Relaxed structures: P42/mnm MgH2(110) on Pm-3m BaSnO3(110)

4 cells of MgH2(110) on 3 of BaSnO3(110), with [001] along [1-10]; the film is strained by −2.1% and −2.4% in the plane and +0.6% along its normal. The learned potential PET-MAD placed the film on the substrate, for up to three pairs of terminations. DFT then relaxed up to 6 Å on each side of the interface, with the rest of the substrate held and the rest of the film rigid, and the same atoms of each slab alone.

The interface (21 Ba, 96 H, 48 Mg, 63 O and 21 Sn atoms), relaxed in r2SCAN+rVV10:
249
Lattice="0 5.8312 0 -12.3698 0 0 0 0 53.76" pbc="T T F"
O -10.307 4.471 7.358
O -6.184 4.471 7.358
O -2.061 4.471 7.358
Ba -8.245 5.684 8.366
Ba -4.122 5.684 8.366
Ba 0.001 5.684 8.366
O -8.245 2.621 8.51
O -4.122 2.621 8.51
O 0.001 2.621 8.51
Sn -10.307 2.974 8.607
Sn -6.183 2.974 8.607
Sn -2.06 2.974 8.607
O -10.308 1.304 9.806
O -6.185 1.304 9.806
O -2.061 1.304 9.806
O -10.312 4.23 10.178
O -6.188 4.23 10.178
O -2.065 4.23 10.178
O -8.247 0.017 11.437
O -4.124 0.017 11.437
O -0.001 0.017 11.437
Sn -10.309 5.826 11.441
Sn -6.185 5.826 11.441
Sn -2.062 5.826 11.441
Ba -8.249 2.889 11.488
Ba -4.126 2.889 11.488
Ba -0.003 2.889 11.488
O -10.308 1.458 12.91
O -6.185 1.458 12.91
O -2.062 1.458 12.91
O -10.308 4.373 12.91
O -6.185 4.373 12.91
O -2.062 4.373 12.91
Ba -8.246 0 14.368
Ba -4.123 0 14.368
Ba 0 0 14.368
Sn -10.308 2.916 14.368
O -8.246 2.916 14.368
Sn -6.185 2.916 14.368
O -4.123 2.916 14.368
Sn -2.062 2.916 14.368
O 0 2.916 14.368
O -10.308 1.458 15.826
O -6.185 1.458 15.826
O -2.062 1.458 15.826
O -10.308 4.373 15.826
O -6.185 4.373 15.826
O -2.062 4.373 15.826
Sn -10.308 0 17.284
O -8.246 0 17.284
Sn -6.185 0 17.284
O -4.123 0 17.284
Sn -2.062 0 17.284
O 0 0 17.284
Ba -8.246 2.916 17.284
Ba -4.123 2.916 17.284
Ba 0 2.916 17.284
O -10.308 1.458 18.741
O -6.185 1.458 18.741
O -2.062 1.458 18.741
O -10.308 4.373 18.741
O -6.185 4.373 18.741
O -2.062 4.373 18.741
Ba -8.246 0 20.199
Ba -4.123 0 20.199
Ba 0 0 20.199
Sn -10.308 2.916 20.199
O -8.246 2.916 20.199
Sn -6.185 2.916 20.199
O -4.123 2.916 20.199
Sn -2.062 2.916 20.199
O 0 2.916 20.199
O -10.308 1.458 21.657
O -6.185 1.458 21.657
O -2.062 1.458 21.657
O -10.308 4.373 21.657
O -6.185 4.373 21.657
O -2.062 4.373 21.657
O -8.251 0.028 23.054
O -4.146 0.012 23.149
Sn -2.063 0.012 23.108
Ba -12.365 2.914 23.098
Ba -8.241 2.898 23.085
Ba -4.134 2.908 23.101
O -12.339 5.774 23.148
Sn -10.282 5.825 23.12
Sn -6.208 5.82 23.12
O -1.955 1.479 24.516
O -6.325 4.294 24.518
O -10.29 1.44 24.617
O -6.318 1.406 24.626
O -10.11 4.374 24.608
O -2.098 4.454 24.607
O -4.1 2.807 25.77
O -12.363 3.174 25.836
Ba -0.015 0.01 25.949
Sn -2.066 2.975 26.018
Ba -4.14 5.804 26.006
Sn -10.357 2.937 26.064
Sn -6.134 2.908 26.072
Ba -8.195 5.79 26.088
O -8.274 2.709 26.516
H -1.754 1.655 27.17
H -5.95 1.544 27.3
H -10.62 1.577 27.328
O -6.11 4.5 27.266
O -10.165 4.349 27.559
O -2.395 4.311 27.611
H -3.465 1.297 28.239
Mg -8.723 3.19 28.544
H -0.362 0.014 28.779
Mg -2.559 2.871 29.046
H -0.415 2.926 28.993
H -7.12 0.148 29.057
Mg -2.534 5.699 29.071
H -6.992 2.805 29.19
Mg -11.403 4.345 29.154
Mg -5.828 4.345 29.185
Mg -5.484 1.452 29.251
Mg -11.643 1.483 29.364
H -4.482 3.029 29.425
H -10.382 0.121 29.526
H -10.318 2.765 29.529
H -4.556 5.655 29.469
Mg -8.644 0.159 30.088
H -2.322 1.391 30.369
H -2.37 4.32 30.386
H -8.663 4.228 30.457
H -8.604 1.779 30.729
H -11.803 4.373 31.118
H -11.897 1.441 31.215
H -5.734 1.44 31.174
H -5.846 4.354 31.172
H -3.757 2.889 32.322
H -9.907 5.826 32.282
H -7.561 5.821 32.309
H -3.752 5.81 32.322
Mg -2.518 1.434 32.351
Mg -11.827 2.915 32.413
Mg -5.652 2.903 32.396
H -1.329 2.902 32.428
Mg -2.534 4.35 32.352
Mg -11.822 5.809 32.422
Mg -5.635 5.81 32.4
H -1.329 5.8 32.437
Mg -8.718 1.515 32.547
H -9.965 2.926 32.532
Mg -8.718 4.314 32.46
H -7.502 2.93 32.644
H -11.823 1.444 33.677
H -5.638 1.444 33.677
H -11.823 4.359 33.677
H -5.638 4.359 33.677
H -8.732 1.445 34.358
H -2.547 1.445 34.358
H -8.732 4.36 34.358
H -2.547 4.36 34.358
Mg -11.825 1.445 35.607
Mg -5.64 1.445 35.607
H -10.611 2.897 35.602
Mg -8.732 2.905 35.608
H -6.852 2.907 35.611
H -4.426 2.897 35.602
Mg -2.547 2.905 35.608
H -0.667 2.907 35.611
Mg -11.825 4.36 35.607
Mg -5.64 4.36 35.607
H -10.611 5.813 35.602
Mg -8.732 5.82 35.608
H -6.852 5.823 35.611
H -4.426 5.813 35.602
Mg -2.547 5.82 35.608
H -0.667 5.823 35.611
H -8.731 1.444 36.855
H -2.546 1.444 36.855
H -8.731 4.359 36.855
H -2.546 4.359 36.855
H -11.825 1.445 37.537
H -5.64 1.445 37.537
H -11.825 4.36 37.537
H -5.64 4.36 37.537
Mg -8.732 1.445 38.786
Mg -2.548 1.445 38.786
Mg -11.824 2.905 38.787
H -9.944 2.907 38.79
H -7.519 2.897 38.78
Mg -5.639 2.905 38.787
H -3.76 2.907 38.79
H -1.334 2.897 38.78
Mg -8.732 4.36 38.786
Mg -2.548 4.36 38.786
Mg -11.824 5.82 38.787
H -9.944 5.823 38.79
H -7.519 5.813 38.78
Mg -5.639 5.82 38.787
H -3.76 5.823 38.79
H -1.334 5.813 38.78
H -11.823 1.444 40.034
H -5.638 1.444 40.034
H -11.823 4.359 40.034
H -5.638 4.359 40.034
H -8.732 1.445 40.716
H -2.547 1.445 40.716
H -8.732 4.36 40.716
H -2.547 4.36 40.716
H -10.609 2.899 41.943
Mg -8.736 2.903 41.905
H -6.864 2.9 41.94
H -4.424 2.899 41.943
Mg -2.551 2.903 41.905
H -0.679 2.9 41.94
H -10.609 5.815 41.943
Mg -8.736 5.818 41.905
H -6.864 5.816 41.94
H -4.424 5.815 41.943
Mg -2.551 5.818 41.905
H -0.679 5.816 41.94
Mg -11.828 1.443 42.025
Mg -5.643 1.443 42.025
Mg -11.828 4.358 42.025
Mg -5.643 4.358 42.025
H -8.736 1.442 43.151
H -2.552 1.442 43.151
H -8.736 4.358 43.151
H -2.552 4.358 43.151
H -11.818 1.438 43.945
H -5.633 1.438 43.945
H -11.818 4.354 43.945
H -5.633 4.354 43.945
Mg -8.736 1.444 44.989
Mg -2.551 1.444 44.989
Mg -8.736 4.36 44.989
Mg -2.551 4.36 44.989
H -9.906 2.902 45.228
H -7.567 2.901 45.229
H -3.721 2.902 45.228
H -1.382 2.901 45.229
H -9.906 5.818 45.228
H -7.567 5.817 45.229
H -3.721 5.818 45.228
H -1.382 5.817 45.229
Mg -11.829 2.9 45.371
Mg -5.644 2.9 45.371
Mg -11.829 5.816 45.371
Mg -5.644 5.816 45.371
H -11.828 1.442 46.491
H -5.643 1.442 46.491
H -11.828 4.357 46.491
H -5.643 4.357 46.491

The strained slab of P42/mnm MgH2(110) alone (96 H and 48 Mg atoms), relaxed in r2SCAN+rVV10:
144
Lattice="0 5.8312 0 -12.3698 0 0 0 0 32" pbc="T T F"
H -2.26 1.425 6.713
H -2.436 4.341 6.696
H -8.481 4.341 6.756
H -8.084 1.426 6.867
H -10.649 0.012 7.679
H -4.559 0.021 7.684
H -10.649 2.841 7.679
H -4.56 2.831 7.683
Mg -2.56 2.881 7.812
Mg -2.559 5.801 7.812
Mg -8.675 2.896 7.896
Mg -8.675 5.787 7.896
Mg -5.833 1.426 8.145
H -0.632 2.931 8.139
H -0.631 5.752 8.139
Mg -11.887 1.426 8.155
Mg -11.752 4.342 8.181
Mg -5.571 4.342 8.245
H -6.842 2.978 8.394
H -6.842 5.705 8.394
H -8.878 1.426 9.24
H -2.644 1.427 9.212
H -8.977 4.342 9.247
H -2.744 4.342 9.209
H -11.712 1.429 10.002
H -5.509 1.428 10.006
H -11.693 4.344 10.022
H -5.439 4.344 10.07
Mg -8.725 1.429 11.181
Mg -2.539 1.429 11.155
H -7.494 2.893 11.175
H -1.304 2.894 11.157
Mg -8.738 4.345 11.18
Mg -2.557 4.345 11.158
H -7.494 5.796 11.175
H -1.304 5.795 11.157
Mg -11.8 2.886 11.276
H -9.93 2.881 11.288
Mg -5.607 2.882 11.272
H -3.733 2.878 11.29
Mg -11.8 5.803 11.276
H -9.93 5.808 11.288
Mg -5.607 5.808 11.272
H -3.733 5.811 11.291
H -11.804 1.43 12.472
H -5.619 1.43 12.472
H -11.804 4.345 12.472
H -5.619 4.345 12.472
H -8.713 1.431 13.153
H -2.528 1.431 13.153
H -8.713 4.346 13.153
H -2.528 4.346 13.153
Mg -11.806 1.431 14.402
Mg -5.621 1.431 14.402
H -10.592 2.884 14.396
Mg -8.712 2.891 14.403
H -6.833 2.893 14.406
H -4.407 2.884 14.396
Mg -2.527 2.891 14.403
H -0.648 2.893 14.406
Mg -11.806 4.346 14.402
Mg -5.621 4.346 14.402
H -10.592 5.799 14.396
Mg -8.712 5.806 14.403
H -6.833 5.809 14.406
H -4.407 5.799 14.396
Mg -2.527 5.806 14.403
H -0.648 5.809 14.406
H -8.711 1.43 15.65
H -2.526 1.43 15.65
H -8.711 4.345 15.65
H -2.526 4.345 15.65
H -11.805 1.431 16.332
H -5.62 1.431 16.332
H -11.805 4.346 16.332
H -5.62 4.346 16.332
Mg -8.713 1.431 17.581
Mg -2.528 1.431 17.581
Mg -11.805 2.891 17.582
H -9.925 2.893 17.585
H -7.499 2.884 17.575
Mg -5.62 2.891 17.582
H -3.74 2.893 17.585
H -1.314 2.884 17.575
Mg -8.713 4.346 17.581
Mg -2.528 4.346 17.581
Mg -11.805 5.806 17.582
H -9.925 5.809 17.585
H -7.499 5.799 17.575
Mg -5.62 5.806 17.582
H -3.74 5.809 17.585
H -1.314 5.799 17.575
H -11.804 1.43 18.829
H -5.619 1.43 18.829
H -11.804 4.345 18.829
H -5.619 4.345 18.829
H -8.713 1.431 19.511
H -2.528 1.431 19.511
H -8.713 4.346 19.511
H -2.528 4.346 19.511
H -10.589 2.885 20.738
Mg -8.716 2.889 20.7
H -6.844 2.886 20.734
H -4.404 2.885 20.738
Mg -2.531 2.889 20.7
H -0.659 2.886 20.734
H -10.589 5.801 20.738
Mg -8.716 5.804 20.7
H -6.844 5.802 20.734
H -4.404 5.801 20.738
Mg -2.531 5.804 20.7
H -0.659 5.802 20.734
Mg -11.809 1.429 20.82
Mg -5.624 1.429 20.82
Mg -11.809 4.344 20.82
Mg -5.624 4.344 20.82
H -8.717 1.429 21.946
H -2.532 1.429 21.946
H -8.717 4.344 21.946
H -2.532 4.344 21.946
H -11.798 1.425 22.74
H -5.613 1.425 22.74
H -11.798 4.34 22.74
H -5.613 4.34 22.74
Mg -8.717 1.431 23.784
Mg -2.532 1.431 23.784
Mg -8.717 4.346 23.784
Mg -2.532 4.346 23.784
H -9.887 2.888 24.023
H -7.547 2.887 24.024
H -3.702 2.888 24.023
H -1.363 2.887 24.024
H -9.887 5.804 24.023
H -7.547 5.803 24.024
H -3.702 5.804 24.023
H -1.363 5.803 24.024
Mg -11.809 2.886 24.166
Mg -5.625 2.886 24.166
Mg -11.809 5.802 24.166
Mg -5.625 5.802 24.166
H -11.809 1.428 25.286
H -5.624 1.428 25.286
H -11.809 4.343 25.286
H -5.624 4.343 25.286
